Relaxed surfaces of CaNi2Zn3 (P6/mmm)

Miller indices refer to the conventional cell with roughly a = 5.2 Å, c = 3.9 Å. A slab's termination, or an adsorbate's site, needn't be the most stable one. Unless it was free, the lattice is the bulk crystal's, which may come from another functional.

A (11-21) slab (10 Ca, 20 Ni and 30 Zn atoms), relaxed in r2SCAN+rVV10:
60
Lattice="8.9898 0 0 0 9.3753 0 0 0 25.8258" pbc="T T F"
Zn 0 0.066 7.703
Ca 0 3.363 8.413
Ca 4.495 8.043 8.404
Zn 2.211 0.993 8.554
Zn 6.779 0.993 8.554
Zn 2.319 5.671 8.589
Zn 6.671 5.671 8.589
Ni 2.955 3.368 8.838
Ni 6.035 3.368 8.838
Ni 1.558 8.027 8.796
Ni 7.432 8.027 8.796
Zn 4.495 1.633 9.565
Zn 0 6.351 9.633
Ni 1.473 4.63 10.664
Ni 7.517 4.63 10.664
Ca 4.495 4.724 10.747
Ni 3.035 9.328 10.669
Ni 5.955 9.328 10.669
Ca 0 0.036 10.777
Zn 2.249 2.289 10.793
Zn 6.741 2.289 10.793
Zn 2.245 6.993 10.802
Zn 6.745 6.993 10.802
Zn 0 3.068 11.828
Zn 4.495 7.75 11.816
Ni 1.477 1.436 12.915
Ca 4.495 1.44 12.912
Ni 7.513 1.436 12.915
Zn 2.247 3.781 12.913
Zn 6.742 3.781 12.913
Ca 0 6.121 12.913
Ni 3.018 6.125 12.911
Ni 5.972 6.125 12.911
Zn 2.247 8.468 12.913
Zn 6.742 8.468 12.913
Zn 4.495 4.493 13.998
Zn 0 9.186 14.01
Zn 2.25 0.568 15.023
Zn 6.74 0.568 15.023
Zn 2.246 5.272 15.033
Zn 6.744 5.272 15.033
Ca 4.495 7.525 15.049
Ca 0 2.837 15.079
Ni 3.022 2.931 15.162
Ni 5.968 2.931 15.162
Ni 1.46 7.608 15.157
Ni 7.53 7.608 15.157
Zn 4.495 1.21 16.193
Zn 0 5.928 16.261
Ni 1.54 4.193 16.988
Ni 7.45 4.193 16.988
Ni 2.937 8.91 17.03
Ni 6.053 8.91 17.03
Zn 2.176 1.89 17.237
Zn 6.814 1.89 17.237
Zn 2.284 6.568 17.271
Zn 6.706 6.568 17.271
Ca 4.495 4.198 17.413
Ca 0 8.893 17.422
Zn 4.495 7.495 18.122

A (20-21) slab (12 Ca, 24 Ni and 36 Zn atoms), relaxed in r2SCAN+rVV10:
72
Lattice="9.3753 0 0 -2.8734 9.975 0 0 0 26.7064" pbc="T T F"
Ca 6.316 9.915 7.52
Zn -0.654 8.01 8.448
Zn 6.248 0.457 8.469
Zn 0.871 2.844 8.451
Zn 5.629 2.96 8.46
Ni 3.197 3.603 8.482
Zn 4.874 5.467 8.461
Zn 4.075 7.916 8.472
Ni 1.699 8.606 8.509
Ni 7.878 2.176 8.984
Ni 6.37 7.322 8.996
Ca 1.707 5.885 9.257
Ca 3.224 0.936 9.366
Ni 6.578 4.604 10.02
Ni 5.123 9.574 10.044
Zn -0.515 3.899 10.397
Zn -1.237 6.402 10.405
Zn 0.221 1.406 10.465
Zn 4.26 3.937 10.506
Zn -1.945 8.894 10.47
Zn 2.81 8.907 10.527
Ni 1.864 3.27 10.681
Ni 0.433 8.202 10.678
Ca 6.492 1.871 11.412
Ca 5.042 6.852 11.418
Ni 0.374 5.505 12.019
Ni 1.803 0.518 12.068
Zn 3.418 2.341 12.357
Zn 2.703 4.835 12.364
Zn 7.406 4.831 12.372
Zn 1.976 7.318 12.37
Zn 1.264 9.81 12.366
Zn 5.946 9.816 12.383
Ni 5.049 4.155 12.76
Ni 3.607 9.132 12.782
Ca 0.377 2.822 13.349
Ca -1.059 7.784 13.357
Ni 5.087 1.474 13.924
Ni 3.645 6.451 13.947
Zn 2.748 0.79 14.323
Zn 7.43 0.796 14.34
Zn 6.717 3.288 14.337
Zn 1.288 5.775 14.334
Zn 5.991 5.772 14.342
Zn 5.276 8.266 14.35
Ni 0.389 0.113 14.639
Ni -1.056 5.101 14.687
Ca 3.651 3.754 15.289
Ca 2.201 8.736 15.295
Ni 8.261 2.404 16.029
Ni 6.83 7.336 16.025
Zn 1.263 1.713 16.236
Zn 5.884 1.699 16.179
Zn 4.433 6.67 16.201
Zn -0.903 9.2 16.242
Zn 0.556 4.204 16.301
Zn -0.167 6.708 16.31
Ni 3.571 1.033 16.663
Ni 2.116 6.002 16.686
Ca 5.47 9.671 17.34
Ca 6.986 4.722 17.449
Ni 2.324 3.284 17.71
Ni 0.816 8.43 17.723
Zn 5.319 0.174 18.238
Ni 6.995 2 18.198
Zn 4.619 2.69 18.234
Zn 3.819 5.139 18.245
Ni 5.496 7.003 18.224
Zn 3.065 7.646 18.246
Zn -0.027 2.596 18.258
Zn -1.552 7.762 18.255
Ca 2.378 0.692 19.186

A (10-10) slab (3 Ca, 6 Ni and 9 Zn atoms), relaxed in r2SCAN+rVV10 with the first 6 atoms held:
18
Lattice="3.9037 0 0 0 5.1903 0 0 0 27.0065" pbc="T T F"
Zn 1.952 0 12.005
Ca 0 2.595 12.005
Ni 0 0 13.503
Zn 1.952 1.298 14.252
Zn 1.952 3.893 14.252
Ni 0 2.595 15.002
Ca 0 0 7.532
Zn 1.952 2.595 7.564
Ni 0 2.595 9.039
Zn 1.952 1.287 9.77
Zn 1.952 3.904 9.77
Ni 0 0 10.499
Ca 0 0 16.451
Zn 1.952 2.595 16.529
Ni 0 2.595 18.069
Zn 1.952 1.317 18.823
Zn 1.952 3.873 18.823
Ni 0 0 19.032

A (11-20) slab (5 Ca, 10 Ni and 15 Zn atoms), relaxed in r2SCAN+rVV10:
30
Lattice="3.9037 0 0 0 8.9898 0 0 0 27.9957" pbc="T T F"
Zn 1.952 2.265 7.631
Zn 1.952 4.566 8.709
Ca 0 8.943 8.77
Ni 0 3.096 8.901
Ni 0 5.838 9.132
Zn 1.952 6.776 10.05
Zn 1.952 2.254 10.132
Ni 0 7.505 11.332
Ni 0 1.49 11.382
Ca 0 4.497 11.445
Zn 1.952 8.986 11.385
Zn 1.952 2.227 12.705
Zn 1.952 6.759 12.687
Ni 0 2.974 13.998
Zn 1.952 4.496 13.998
Ni 0 5.991 13.998
Ca 0 8.964 13.998
Zn 1.952 2.227 15.29
Zn 1.952 6.759 15.309
Ni 0 1.49 16.613
Ca 0 4.497 16.551
Zn 1.952 8.986 16.611
Ni 0 7.505 16.664
Zn 1.952 2.254 17.863
Zn 1.952 6.776 17.946
Ni 0 5.838 18.864
Ni 0 3.096 19.095
Ca 0 8.943 19.226
Zn 1.952 4.566 19.287
Zn 1.952 2.265 20.365

A (11-21) slab (5 Ca, 10 Ni and 15 Zn atoms), relaxed in r2SCAN+rVV10 with the first 12 atoms held:
30
Lattice="6.4945 0 0 0.2725 6.4888 0 0 0 24.7453" pbc="T T F"
Ca 0 0 10.752
Zn 3.247 0 10.752
Ni 4.42 2.163 10.752
Zn 0.136 3.244 10.752
Ni 2.346 4.326 10.752
Zn 4.557 4.369 11.832
Ni 4.42 0.087 12.913
Ca 2.346 2.25 12.913
Zn 5.594 2.25 12.913
Ni 0.272 4.413 12.913
Zn 2.483 5.494 12.913
Zn 0.136 0.131 13.994
Zn 6.673 6.398 7.672
Ca 4.327 4.149 8.444
Zn 4.261 0.908 8.57
Zn 1.086 4.219 8.57
Ni 6.426 2.013 8.757
Ni 2.28 6.336 8.757
Zn 2.207 2.116 9.618
Zn 4.528 1.232 15.025
Zn 1.421 4.472 15.025
Ni 2.293 0.165 15.141
Ni 0.261 2.284 15.141
Ca 4.727 4.533 15.097
Zn 2.506 2.403 16.221
Ni 4.812 2.454 17.001
Ni 2.654 4.705 17.001
Zn 3.603 0.282 17.236
Zn 0.433 3.587 17.236
Ca 0.343 0.329 17.396

A (30-31) slab (16 Ca, 32 Ni and 48 Zn atoms), relaxed in r2SCAN+rVV10:
96
Lattice="10.3806 0 0 2.5951 12.5442 0 0 0 26.2105" pbc="T T F"
Zn 10.384 10.51 7.608
Zn 3.883 6.211 8.174
Zn 6.496 6.217 8.179
Zn 1.301 6.262 8.178
Zn 9.081 6.273 8.188
Ca 2.658 12.41 8.212
Ca 7.723 12.404 8.211
Ni 2.585 4.162 8.539
Ni 7.797 4.177 8.533
Ni 10.391 8.254 8.545
Ni 5.186 8.132 8.643
Zn 2.593 1.775 8.845
Zn 7.786 1.809 8.846
Ca 5.191 3.607 9.516
Ca 10.381 3.618 9.514
Ni 2.623 7.876 9.501
Ni 7.752 7.87 9.518
Ni 10.377 12.008 9.529
Zn 3.939 9.939 9.566
Zn 6.44 9.932 9.567
Zn 9.047 9.905 9.649
Zn 11.718 9.915 9.65
Ni 5.195 12.02 9.708
Zn 2.59 5.578 10.371
Zn 7.791 5.566 10.383
Ni 2.593 3.152 10.929
Zn 6.488 1.014 10.966
Zn 9.082 1.013 10.964
Zn 1.29 1.053 10.998
Zn 3.903 1.054 10.999
Ni 7.788 3.132 10.955
Ni 2.631 11.488 10.97
Ni 7.75 11.484 10.965
Ca 5.19 7.26 11.068
Ca 10.38 7.277 11.051
Zn 2.618 9.111 11.697
Zn 7.766 9.112 11.703
Ni 5.212 2.567 12.394
Ni 10.359 2.572 12.386
Zn 1.299 4.639 12.388
Zn 3.891 4.633 12.391
Zn 6.491 4.64 12.404
Zn 9.08 4.647 12.403
Ca 5.191 10.948 12.431
Ca 10.381 10.951 12.403
Ni 2.601 6.758 12.453
Ni 7.778 6.755 12.462
Zn 5.21 0.208 13.105
Zn 10.361 0.215 13.106
Ni 10.388 6.212 13.749
Ca 2.595 2.019 13.779
Ca 7.785 2.016 13.807
Ni 5.184 6.21 13.757
Zn 3.894 8.335 13.82
Zn 6.487 8.328 13.822
Zn 9.086 8.321 13.808
Zn 11.675 8.328 13.806
Ni 2.573 10.4 13.816
Ni 7.807 10.395 13.824
Zn 5.167 3.856 14.513
Zn 10.4 3.856 14.508
Ca 2.596 5.707 15.143
Ni 5.154 1.479 15.24
Ni 10.416 1.483 15.246
Ca 7.786 5.69 15.159
Zn 3.883 11.914 15.211
Zn 6.496 11.914 15.212
Zn 9.084 11.955 15.247
Zn 11.678 11.954 15.245
Ni 5.193 9.815 15.281
Ni 10.378 9.835 15.256
Zn 5.196 7.389 15.84
Zn 10.375 7.401 15.827
Ni 2.591 0.948 16.502
Zn 1.346 3.035 16.643
Zn 3.846 3.029 16.645
Zn 6.448 3.052 16.56
Zn 9.119 3.062 16.562
Ni 7.789 0.959 16.682
Ni 5.162 5.091 16.71
Ni 10.414 5.097 16.693
Ca 7.785 9.349 16.697
Ca 2.594 9.36 16.694
Zn 5.192 11.192 17.366
Zn 10.38 11.158 17.364
Ni 2.6 4.835 17.567
Ni 7.775 4.714 17.665
Ni 5.2 8.805 17.671
Ni 10.369 8.79 17.678
Ca 5.127 0.558 17.998
Ca 10.443 0.564 18
Zn 6.485 6.705 18.033
Zn 9.085 6.694 18.023
Zn 3.902 6.757 18.036
Zn 11.67 6.751 18.031
Zn 7.782 2.457 18.603

A (21-31) slab (7 Ca, 14 Ni and 21 Zn atoms), relaxed in r2SCAN+rVV10 with the first 14 atoms held:
42
Lattice="6.4945 0 0 2.619 9.0021 0 0 0 25.4053" pbc="T T F"
Zn 2.483 5.853 10.885
Ni 6.767 4.803 11.145
Ca 2.346 2.703 11.664
Zn 5.594 2.703 11.664
Zn 6.903 7.204 11.664
Ni 4.42 0.603 12.183
Zn 4.829 8.556 12.443
Ni 2.619 7.506 12.703
Zn 6.631 0.905 13.222
Ca 4.693 5.406 13.222
Zn 7.94 5.406 13.222
Ni 6.767 3.306 13.741
Zn 4.557 2.257 14.001
Ni 2.346 1.207 14.26
Zn 4.248 0.392 7.827
Ni 6.533 1.101 7.942
Ni 4.567 8.505 8.266
Ca 6.721 6.236 8.433
Zn 2.26 1.923 8.461
Zn 3.472 6.37 8.554
Ni 2.355 4.217 9.215
Zn 6.673 3.124 9.253
Ni 4.455 2.129 9.541
Zn 4.596 4.494 10.047
Zn 3.25 0.039 10.144
Ca 9.07 8.951 10.206
Ni 4.741 6.887 10.596
Zn 3.764 8.091 14.739
Ca 7.061 8.14 14.736
Zn 2.48 3.598 14.806
Ni 2.607 6.002 15.371
Zn 6.893 4.948 15.481
Ni 4.659 3.964 15.83
Ca 6.783 1.848 16.425
Zn 3.53 1.855 16.412
Zn 4.842 6.379 16.36
Ni 4.992 8.769 16.634
Ni 7.161 6.617 17.139
Zn 2.784 7.771 17.142
Zn 5.994 4.599 17.804
Zn 7.064 8.892 17.75
Ca 2.714 4.642 17.899

A (20-21) slab (6 Ca, 12 Ni and 18 Zn atoms), relaxed in r2SCAN+rVV10 with the first 14 atoms held:
36
Lattice="5.1903 0 0 2.5951 9.009 0 0 0 26.0572" pbc="T T F"
Ni 2.595 2.636 10.756
Ca 5.19 6.766 11.405
Ni 5.19 1.888 12.055
Zn 1.298 3.953 12.379
Zn 3.893 3.953 12.379
Zn 2.595 8.458 12.379
Ni 2.595 6.019 12.704
Ca 2.595 1.14 13.353
Ni 5.19 5.271 14.002
Zn 5.19 2.832 14.327
Zn 3.893 7.336 14.327
Zn 6.488 7.336 14.327
Ni 5.19 0.393 14.652
Ca 2.595 4.524 15.301
Ca 2.595 8.82 7.543
Zn 2.595 1.6 8.43
Ni 2.595 4.014 8.475
Zn 3.912 6.13 8.469
Zn 6.468 6.13 8.469
Ni 5.19 8.169 8.89
Ca 5.19 3.326 9.378
Ni 2.595 7.539 10.077
Zn 1.296 0.572 10.426
Zn 3.894 0.572 10.426
Zn 2.595 5.122 10.496
Ni 5.19 8.591 16.018
Zn 5.19 6.119 16.213
Zn 1.29 1.682 16.261
Zn 3.9 1.682 16.261
Ni 5.19 3.693 16.69
Ca 2.595 7.979 17.41
Ni 2.595 3.139 17.639
Zn 2.595 0.683 18.22
Zn 3.89 5.102 18.241
Zn 6.49 5.102 18.241
Ni 5.19 7.246 18.232

A (21-30) slab (14 Ca, 28 Ni and 42 Zn atoms), relaxed in r2SCAN+rVV10:
84
Lattice="7.8075 0 0 0 13.7322 0 0 0 26.9124" pbc="T T F"
Zn 1.955 6.968 7.629
Ca 7.8 13.612 7.602
Zn 1.92 9.399 8.245
Zn 5.888 9.236 8.258
Zn 2.016 2.44 8.423
Zn 5.793 2.453 8.431
Ni 3.938 10.574 8.467
Ni 7.778 10.704 8.465
Ni 0.058 7.997 8.837
Ni 3.845 8.035 8.815
Ca 0.009 4.907 9.112
Ca 3.895 4.945 9.141
Zn 1.997 11.765 9.153
Zn 5.813 11.76 9.181
Ni 0.001 1.859 9.679
Ni 3.903 2.037 9.895
Zn 2.018 0.457 10.02
Zn 5.789 0.458 10.015
Zn 5.848 7.308 9.964
Zn 1.962 7.373 10.124
Ni 0.004 12.747 10.228
Ni 3.9 12.68 10.344
Zn 1.896 2.946 10.915
Zn 5.912 2.945 10.916
Ca 3.907 9.799 10.988
Ca 7.802 9.809 10.984
Ni 7.796 6.833 11.408
Ni 3.916 6.853 11.442
Zn 5.841 5.39 11.724
Zn 1.923 12.274 11.742
Zn 5.884 12.279 11.739
Zn 1.967 5.388 11.754
Ni 3.905 3.9 11.989
Ni 7.806 3.969 12.035
Ca 0.006 0.986 12.577
Ca 3.897 0.98 12.608
Zn 1.939 7.812 12.64
Zn 5.868 7.827 12.593
Ni 3.902 11.797 13.134
Ni 0.002 11.793 13.184
Zn 1.951 3.43 13.458
Zn 5.855 3.436 13.454
Zn 1.952 10.299 13.46
Zn 5.855 10.299 13.453
Ni 3.906 8.805 13.729
Ni 7.805 8.801 13.778
Ca 3.909 5.88 14.335
Ca 7.8 5.886 14.305
Zn 1.965 12.771 14.319
Zn 5.842 12.786 14.272
Ni 3.903 2.897 14.878
Ni 0.001 2.966 14.924
Zn 1.937 1.476 15.189
Zn 5.871 1.478 15.158
Zn 1.981 8.319 15.173
Zn 5.827 8.324 15.17
Ni 0.012 0.013 15.471
Ni 3.892 0.033 15.505
Ca 0.003 10.799 15.924
Ca 3.898 10.789 15.928
Zn 2.008 3.921 15.997
Zn 5.799 3.92 15.997
Ni 7.804 7.919 16.569
Ni 3.907 7.851 16.685
Zn 5.866 13.225 16.789
Zn 1.885 6.408 16.897
Zn 5.921 6.409 16.893
Zn 1.944 13.29 16.948
Ni 7.807 4.829 17.017
Ni 3.905 5.007 17.233
Zn 1.91 8.839 17.731
Ca 7.799 1.921 17.771
Ca 3.913 1.959 17.801
Zn 5.901 8.833 17.76
Ni 3.962 12.601 18.076
Ni 7.749 12.563 18.097
Ni 3.874 9.894 18.448
Ni 0.034 10.024 18.446
Zn 1.89 4.413 18.481
Zn 5.92 4.426 18.49
Zn 5.823 11.2 18.668
Zn 1.984 11.363 18.654
Ca 3.896 6.986 19.31
Zn 5.859 13.631 19.283

A (11-20) slab (5 Ca, 10 Ni and 15 Zn atoms), relaxed in r2SCAN+rVV10 with the first 12 atoms held:
30
Lattice="3.9037 0 0 0 8.9898 0 0 0 26.6982" pbc="T T F"
Ca 0 0 11.403
Ni 0 2.997 11.403
Zn 1.952 4.495 11.403
Ni 0 5.993 11.403
Zn 1.952 2.247 12.7
Zn 1.952 6.742 12.7
Zn 1.952 0 13.998
Ni 0 1.498 13.998
Ca 0 4.495 13.998
Ni 0 7.492 13.998
Zn 1.952 2.247 15.295
Zn 1.952 6.742 15.295
Zn 1.952 2.255 7.592
Zn 1.952 6.735 7.592
Zn 1.952 0 8.728
Ca 0 4.495 8.765
Ni 0 1.469 8.872
Ni 0 7.521 8.872
Zn 1.952 2.246 10.133
Zn 1.952 6.744 10.133
Ca 0 0 16.525
Ni 0 2.992 16.639
Zn 1.952 4.495 16.593
Ni 0 5.997 16.639
Zn 1.952 2.293 17.965
Zn 1.952 6.697 17.965
Ni 0 1.323 18.861
Ni 0 7.667 18.861
Ca 0 4.495 19.139
Zn 1.952 0 19.241

A (22-41) slab (18 Ca, 36 Ni and 54 Zn atoms), relaxed in r2SCAN+rVV10:
108
Lattice="8.9898 0 0 0 16.455 0 0 0 26.102" pbc="T T F"
Ca 0 16.255 7.498
Ni 3.251 16.261 7.904
Ni 5.739 16.261 7.904
Zn 4.495 1.903 8.063
Zn 2.277 5.934 8.221
Zn 6.713 5.934 8.221
Zn 0 10.391 8.215
Zn 2.328 14.108 8.157
Zn 6.662 14.108 8.157
Ca 4.495 11.828 8.568
Ca 0 3.7 8.697
Ni 3.115 3.715 8.942
Ni 5.875 3.715 8.942
Ni 1.618 11.922 8.976
Ni 7.371 11.922 8.976
Zn 2.226 1.484 9.222
Zn 6.764 1.484 9.222
Zn 2.214 9.614 9.279
Zn 6.776 9.614 9.279
Zn 0 13.719 9.323
Zn 4.495 5.644 9.38
Ca 0 7.409 9.9
Ni 1.458 15.675 9.855
Ni 7.532 15.675 9.855
Ni 2.982 7.408 10.054
Ni 6.008 7.408 10.054
Ca 4.495 15.576 10.115
Zn 0 1.065 10.511
Zn 4.495 9.261 10.485
Zn 2.247 5.162 10.644
Zn 6.743 5.162 10.644
Zn 2.234 13.448 10.661
Zn 6.756 13.448 10.661
Ni 1.514 2.898 11.139
Ni 7.476 2.898 11.139
Ni 3.033 11.143 11.104
Ni 5.957 11.143 11.104
Ca 4.495 2.851 11.228
Ca 0 11.102 11.219
Zn 2.226 0.617 11.785
Zn 6.764 0.617 11.785
Zn 0 4.733 11.82
Zn 2.26 8.883 11.803
Zn 6.73 8.883 11.803
Zn 4.495 12.956 11.834
Ni 1.494 6.614 12.433
Ni 7.496 6.614 12.433
Ca 0 14.834 12.436
Ca 4.495 6.603 12.482
Ni 3.003 14.817 12.497
Ni 5.987 14.817 12.497
Zn 0 8.443 13.02
Zn 4.495 0.214 13.082
Zn 2.247 4.329 13.051
Zn 6.742 4.329 13.051
Zn 2.247 12.556 13.051
Zn 6.742 12.556 13.051
Ca 0 2.055 13.62
Ni 1.492 10.296 13.605
Ni 7.498 10.296 13.605
Ni 3.001 2.044 13.669
Ni 5.989 2.044 13.669
Ca 4.495 10.278 13.666
Zn 4.495 3.924 14.282
Zn 2.269 8.041 14.317
Zn 6.721 8.041 14.317
Zn 0 12.157 14.268
Zn 2.235 16.23 14.299
Zn 6.755 16.23 14.299
Ca 0 5.807 14.874
Ca 4.495 14.011 14.883
Ni 2.981 5.76 14.963
Ni 6.009 5.76 14.963
Ni 1.462 13.97 14.998
Ni 7.528 13.97 14.998
Zn 2.261 11.665 15.441
Zn 6.729 11.665 15.441
Zn 2.248 3.495 15.458
Zn 6.742 3.495 15.458
Zn 4.495 7.592 15.591
Zn 0 15.852 15.617
Ni 1.513 1.249 16.048
Ni 7.477 1.249 16.048
Ca 0 9.536 15.987
Ca 4.495 1.249 16.202
Ni 3.037 9.438 16.247
Ni 5.953 9.438 16.247
Zn 0 3.013 16.722
Zn 4.495 11.394 16.779
Zn 2.281 15.498 16.823
Zn 6.709 15.498 16.823
Zn 2.269 7.173 16.88
Zn 6.721 7.173 16.88
Ni 2.876 13.19 17.126
Ni 6.113 13.19 17.126
Ni 1.38 4.943 17.16
Ni 7.61 4.943 17.16
Ca 4.495 4.958 17.405
Ca 0 13.285 17.534
Zn 2.218 2.724 17.881
Zn 6.772 2.724 17.881
Zn 2.167 11.004 17.945
Zn 6.823 11.004 17.945
Zn 4.495 14.722 17.887
Zn 0 6.754 18.039
Ni 1.244 8.851 18.198
Ni 7.746 8.851 18.198
Ca 4.495 8.858 18.604

A (31-40) slab (18 Ca, 36 Ni and 54 Zn atoms), relaxed in r2SCAN+rVV10:
108
Lattice="7.8075 0 0 0 18.7139 0 0 0 26.24" pbc="T T F"
Zn 5.856 11.992 7.633
Zn 5.856 2.554 7.664
Zn 5.856 14.473 8.038
Zn 1.952 14.306 8.05
Ca 3.914 4.976 8.204
Ca 7.797 4.976 8.204
Ni 0.04 15.707 8.168
Ni 3.864 15.707 8.168
Ni 3.961 13.141 8.724
Ni 7.75 13.141 8.724
Zn 5.856 16.937 8.67
Zn 1.952 16.967 8.678
Zn 1.952 7.446 8.786
Zn 5.856 7.464 8.807
Zn 1.952 0.752 9.223
Ni 3.952 2.136 9.197
Ni 7.759 2.136 9.197
Zn 5.856 0.655 9.32
Ca 3.914 10.065 9.287
Ca 7.798 10.065 9.287
Ni 0.009 17.988 9.726
Ni 3.895 17.988 9.726
Zn 1.952 3.211 9.941
Zn 1.952 12.527 9.9
Zn 5.856 3.216 10.12
Zn 5.856 12.623 10.065
Ni 3.906 7.16 10.216
Ni 7.806 7.16 10.216
Zn 1.952 5.71 10.644
Zn 5.856 5.727 10.674
Ca 0.012 15.129 10.709
Ca 3.892 15.129 10.709
Ni 0.006 4.288 11.043
Ni 3.898 4.288 11.043
Zn 1.952 8.292 11.198
Zn 5.856 8.29 11.23
Zn 1.952 17.679 11.204
Zn 5.856 17.654 11.223
Ni 0.014 12.216 11.398
Ni 3.89 12.216 11.398
Zn 1.952 10.788 11.817
Ca 0.003 1.44 11.905
Ca 3.9 1.44 11.905
Zn 5.856 10.792 11.852
Ni 0 9.375 12.24
Ni 3.903 9.375 12.24
Zn 1.952 3.94 12.51
Zn 1.952 13.298 12.48
Zn 5.856 13.293 12.527
Zn 5.856 3.975 12.559
Ni 0 17.302 12.673
Ni 3.904 17.302 12.673
Ca 0 6.478 13.12
Ca 3.904 6.478 13.12
Zn 1.952 15.836 13.117
Zn 5.856 15.833 13.123
Ni 0 14.368 13.567
Ni 3.904 14.368 13.567
Zn 1.952 8.981 13.681
Zn 5.856 9.016 13.73
Zn 1.952 18.377 13.713
Zn 5.856 18.371 13.76
Ni 0 3.58 14
Ni 3.904 3.58 14
Ca 3.907 11.515 14.335
Ca 7.804 11.515 14.335
Zn 1.952 2.164 14.388
Zn 5.856 2.167 14.423
Ni 3.918 0.74 14.842
Ni 7.793 0.74 14.842
Zn 1.952 4.665 15.01
Zn 5.856 4.664 15.042
Zn 1.952 14.016 15.017
Zn 5.856 13.991 15.036
Ni 3.91 8.668 15.197
Ni 7.801 8.668 15.197
Ca 3.915 16.541 15.531
Ca 7.796 16.541 15.531
Zn 1.952 7.229 15.566
Zn 5.856 7.246 15.596
Ni 0.002 5.796 16.024
Ni 3.902 5.796 16.024
Zn 1.952 9.74 16.12
Zn 1.952 0.333 16.175
Zn 5.856 0.429 16.341
Zn 5.856 9.745 16.299
Ni 3.912 13.682 16.514
Ni 7.799 13.682 16.514
Zn 1.952 12.301 16.92
Ca 0.01 2.89 16.953
Ca 3.894 2.89 16.953
Ni 0.048 10.82 17.043
Ni 3.855 10.82 17.043
Zn 5.856 12.204 17.017
Zn 1.952 5.492 17.433
Zn 5.856 5.51 17.454
Ni 0.058 18.529 17.516
Ni 3.846 18.529 17.516
Zn 1.952 14.733 17.57
Zn 5.856 14.702 17.562
Ca 0.01 7.98 18.036
Ca 3.893 7.98 18.036
Ni 3.943 15.963 18.072
Ni 7.768 15.963 18.072
Zn 1.952 17.196 18.202
Zn 5.856 17.363 18.19
Zn 1.952 0.963 18.607
Zn 1.952 10.402 18.576

A (31-40) slab (9 Ca, 18 Ni and 27 Zn atoms), relaxed in r2SCAN+rVV10 with the first 20 atoms held:
54
Lattice="3.9037 0 0 0 18.7139 0 0 0 27.4867" pbc="T T F"
Ca 0 1.44 11.873
Zn 1.952 10.796 11.873
Ni 0 9.357 12.289
Zn 1.952 3.959 12.497
Zn 1.952 13.316 12.497
Ni 0 17.274 12.704
Ca 0 6.478 13.12
Zn 1.952 15.835 13.12
Ni 0 14.395 13.536
Zn 1.952 8.997 13.743
Zn 1.952 18.354 13.743
Ni 0 3.599 13.951
Zn 1.952 2.159 14.367
Ca 0 11.516 14.367
Ni 0 0.72 14.782
Zn 1.952 4.678 14.99
Zn 1.952 14.035 14.99
Ni 0 8.637 15.198
Zn 1.952 7.198 15.613
Ca 0 16.555 15.613
Zn 1.952 2.525 7.626
Ca 0 5.019 8.178
Zn 1.952 7.541 8.812
Ni 0 2.054 9.07
Zn 1.952 0.577 9.279
Ca 0 10.051 9.394
Zn 1.952 3.198 10.037
Zn 1.952 12.579 10.04
Ni 0 18.196 10.064
Ni 0 7.174 10.235
Zn 1.952 5.727 10.626
Ca 0 15.162 10.582
Ni 0 4.279 11.024
Zn 1.952 17.581 11.229
Zn 1.952 8.282 11.263
Ni 0 12.238 11.459
Ni 0 5.767 16.043
Zn 1.952 0.338 16.275
Zn 1.952 9.705 16.272
Ni 0 13.647 16.508
Ca 0 2.863 16.807
Ni 0 10.842 16.927
Zn 1.952 12.223 16.954
Zn 1.952 5.397 17.452
Zn 1.952 14.699 17.554
Ni 0 18.678 17.788
Ca 0 7.979 18.101
Ni 0 15.914 18.114
Zn 1.952 17.249 18.195
Zn 1.952 1.011 18.817
Ni 0 4.939 18.861
Ni 0 2.257 19.324
Zn 1.952 3.561 19.427
Zn 1.952 6.066 19.864

A (21-30) slab (7 Ca, 14 Ni and 21 Zn atoms), relaxed in r2SCAN+rVV10 with the first 17 atoms held:
42
Lattice="3.9037 0 0 0 13.7322 0 0 0 27.7619" pbc="T T F"
Zn 1.952 0.49 11.757
Zn 1.952 7.357 11.757
Ni 0 12.751 12.04
Zn 1.952 2.943 12.607
Ca 0 9.809 12.607
Ni 0 6.866 13.173
Zn 1.952 5.395 13.456
Zn 1.952 12.261 13.456
Ni 0 3.923 13.739
Ca 0 0.981 14.306
Zn 1.952 7.847 14.306
Ni 0 11.77 14.872
Zn 1.952 3.433 15.155
Zn 1.952 10.299 15.155
Ni 0 8.828 15.438
Ca 0 5.885 16.005
Zn 1.952 12.751 16.005
Zn 1.952 2.004 7.632
Zn 1.952 4.461 8.301
Ni 0 5.753 8.515
Ni 0 3.04 8.735
Zn 1.952 6.944 9.146
Ca 0 13.669 9.204
Zn 1.952 9.349 9.966
Zn 1.952 2.45 10.093
Ni 0 10.715 10.11
Ni 0 7.888 10.266
Zn 1.952 11.788 10.869
Ca 0 4.914 10.968
Ni 0 1.953 11.46
Ni 0 2.974 16.595
Zn 1.952 1.503 16.859
Zn 1.952 8.392 16.882
Ni 0 0.021 17.132
Zn 1.952 3.968 17.675
Ca 0 10.755 17.742
Ni 0 7.675 17.983
Zn 1.952 13.278 18.508
Ni 0 5.018 18.742
Zn 1.952 6.51 18.66
Ca 0 1.993 19.37
Zn 1.952 4.426 20.137
